Relaxed crystal structures

BaRe2O6 (Pbam), relaxed in r2SCAN:
{"group": "Pbam", "cell": {"a": 6.045, "b": 10.456, "c": 3.818}, "sites": [["Ba", "2a", 0, 0, 0], ["Re", "4h", 0.067, 0.3554, 0.5], ["O", "4g", 0.0703, 0.3555, 0], ["O", "4h", 0.1378, 0.786, 0.5], ["O", "4h", 0.1984, 0.5303, 0.5]]}

LiBa2ReH6 (Fm-3m), relaxed in r2SCAN:
{"group": "Fm-3m", "cell": {"a": 8.046}, "sites": [["Ba", "8c", 0.25, 0.25, 0.25], ["Li", "4b", 0.5, 0.5, 0.5], ["Re", "4a", 0, 0, 0], ["H", "24e", 0.228, 0, 0]]}

Ba2ReH7 (Fmm2), relaxed in r2SCAN:
{"group": "Fmm2", "cell": {"a": 8.697, "b": 8.201, "c": 8.096}, "sites": [["Ba", "8b", 0.25, 0.25, 0.25], ["Re", "4a", 0, 0, -0.0035], ["H", "4a", 0, 0, 0.2168], ["H", "8c", 0, 0.2085, 0.0447], ["H", "8c", 0, 0.1094, 0.8201], ["H", "8d", 0.2058, 0, -0.0032]]}

Ba2Re6S11 (R-3c), relaxed in r2SCAN:
{"group": "R-3c", "cell": {"a": 9.247, "c": 32.111}, "sites": [["Ba", "12c", 0, 0, 0.1884], ["Re", "36f", 0.1721, 0.1504, 0.0336], ["S", "36f", 0.6799, 0.7209, 0.0301], ["S", "12c", 0, 0, 0.0908], ["S", "18e", 0.2687, 0, 0.25]]}

Ba3ReN4H (I4/mcm), relaxed in r2SCAN:
{"group": "I4/mcm", "cell": {"a": 7.404, "c": 12.036}, "sites": [["Ba", "4a", 0, 0, 0.25], ["Ba", "8h", 0.1691, 0.6691, 0], ["Re", "4b", 0, 0.5, 0.25], ["H", "4c", 0, 0, 0], ["N", "16l", 0.1377, 0.6377, 0.6574]]}

LiBa2ReN4 (P21/m), relaxed in r2SCAN:
{"group": "P2_1/m", "cell": {"a": 6.54, "b": 6.004, "c": 7.479, "beta": 109.65}, "sites": [["Ba", "2e", 0.7352, 0.25, 0.5541], ["Ba", "2e", 0.8086, 0.25, 0.0782], ["Re", "2e", 0.2926, 0.25, 0.7137], ["Li", "2e", 0.3493, 0.25, 0.1356], ["N", "4f", 0.4679, 0.0077, 0.7651], ["N", "2e", 0.1203, 0.25, 0.8656], ["N", "2e", 0.1273, 0.25, 0.4657]]}

Ba2CuReN4 (P21/m), relaxed in r2SCAN:
{"group": "P2_1/m", "cell": {"a": 6.522, "b": 5.971, "c": 7.702, "beta": 111.39}, "sites": [["Ba", "2e", 0.7311, 0.25, 0.5494], ["Ba", "2e", 0.8309, 0.25, 0.0859], ["Re", "2e", 0.2987, 0.25, 0.7171], ["Cu", "2e", 0.3526, 0.25, 0.1065], ["N", "4f", 0.475, 0.0048, 0.7671], ["N", "2e", 0.1191, 0.25, 0.8604], ["N", "2e", 0.1269, 0.25, 0.4741]]}

Ba2AgReN4 (P21/m), relaxed in r2SCAN:
{"group": "P2_1/m", "cell": {"a": 6.731, "b": 6.075, "c": 7.449, "beta": 106.64}, "sites": [["Ba", "2e", 0.7342, 0.25, 0.5705], ["Ba", "2e", 0.8215, 0.25, 0.0946], ["Re", "2e", 0.2719, 0.25, 0.696], ["Ag", "2e", 0.3337, 0.25, 0.1283], ["N", "4f", 0.4355, 0.0086, 0.7356], ["N", "2e", 0.0998, 0.25, 0.8548], ["N", "2e", 0.1127, 0.25, 0.4566]]}

LiBa4AgRe2N8 (Pm), relaxed in r2SCAN:
{"group": "Pm", "cell": {"a": 6.629, "b": 6.054, "c": 7.303, "beta": 107.27}, "sites": [["Ba", "1a", 0.735, 0, 0.562], ["Ba", "1b", 0.2482, 0.5, 0.4389], ["Ba", "1a", 0.7628, 0, 0.0683], ["Ba", "1b", 0.1815, 0.5, 0.9262], ["Re", "1a", 0.2802, 0, 0.7081], ["Re", "1b", 0.7056, 0.5, 0.2961], ["Ag", "1a", 0.2704, 0, 0.1894], ["Li", "1b", 0.6373, 0.5, 0.8514], ["N", "2c", 0.4505, 0.2405, 0.7607], ["N", "2c", 0.5361, 0.2602, 0.2548], ["N", "1a", 0.1018, 0, 0.8599], ["N", "1b", 0.8649, 0.5, 0.1269], ["N", "1a", 0.1279, 0, 0.4554], ["N", "1b", 0.8735, 0.5, 0.5426]]}

Li2Ba6AgRe3N12 (P21/m), relaxed in r2SCAN:
{"group": "P2_1/m", "cell": {"a": 19.785, "b": 6.035, "c": 7.339, "beta": 107.67}, "sites": [["Ba", "2e", 0.2509, 0.25, 0.5749], ["Ba", "2e", 0.0861, 0.75, 0.4517], ["Ba", "2e", 0.2654, 0.25, 0.0873], ["Ba", "2e", 0.0735, 0.75, 0.949], ["Ba", "2e", 0.5784, 0.25, 0.5538], ["Ba", "2e", 0.6, 0.25, 0.0692], ["Re", "2e", 0.0985, 0.25, 0.718], ["Re", "2e", 0.2401, 0.75, 0.3068], ["Re", "2e", 0.4316, 0.25, 0.7159], ["Ag", "2e", 0.0951, 0.25, 0.2006], ["Li", "2e", 0.2201, 0.75, 0.8588], ["Li", "2e", 0.4489, 0.25, 0.1502], ["N", "4f", 0.1555, 0.0085, 0.7717], ["N", "4f", 0.1829, 0.5102, 0.2626], ["N", "4f", 0.4889, 0.0086, 0.7613], ["N", "2e", 0.0378, 0.25, 0.8651], ["N", "2e", 0.2938, 0.75, 0.1394], ["N", "2e", 0.0476, 0.25, 0.4648], ["N", "2e", 0.2951, 0.75, 0.5538], ["N", "2e", 0.3757, 0.25, 0.877], ["N", "2e", 0.3766, 0.25, 0.469]]}

Li2Ba6AgRe3N12 (P21/m), relaxed in r2SCAN:
{"group": "P2_1/m", "cell": {"a": 19.821, "b": 6.025, "c": 7.477, "beta": 108.66}, "sites": [["Ba", "2e", 0.2393, 0.25, 0.5391], ["Ba", "2e", 0.087, 0.75, 0.441], ["Ba", "2e", 0.2658, 0.25, 0.0644], ["Ba", "2e", 0.0628, 0.75, 0.9185], ["Ba", "2e", 0.5826, 0.25, 0.5816], ["Ba", "2e", 0.611, 0.25, 0.1083], ["Re", "2e", 0.0957, 0.25, 0.7083], ["Re", "2e", 0.2329, 0.75, 0.2747], ["Re", "2e", 0.4226, 0.25, 0.6882], ["Li", "2e", 0.1153, 0.25, 0.1273], ["Li", "2e", 0.2128, 0.75, 0.8536], ["Ag", "2e", 0.4422, 0.25, 0.1205], ["N", "4f", 0.1531, 0.0081, 0.7563], ["N", "4f", 0.1751, 0.509, 0.2258], ["N", "4f", 0.4783, 0.0062, 0.7328], ["N", "2e", 0.0394, 0.25, 0.8634], ["N", "2e", 0.2889, 0.75, 0.1187], ["N", "2e", 0.0414, 0.25, 0.4631], ["N", "2e", 0.2872, 0.75, 0.5205], ["N", "2e", 0.3629, 0.25, 0.8395], ["N", "2e", 0.368, 0.25, 0.4448]]}
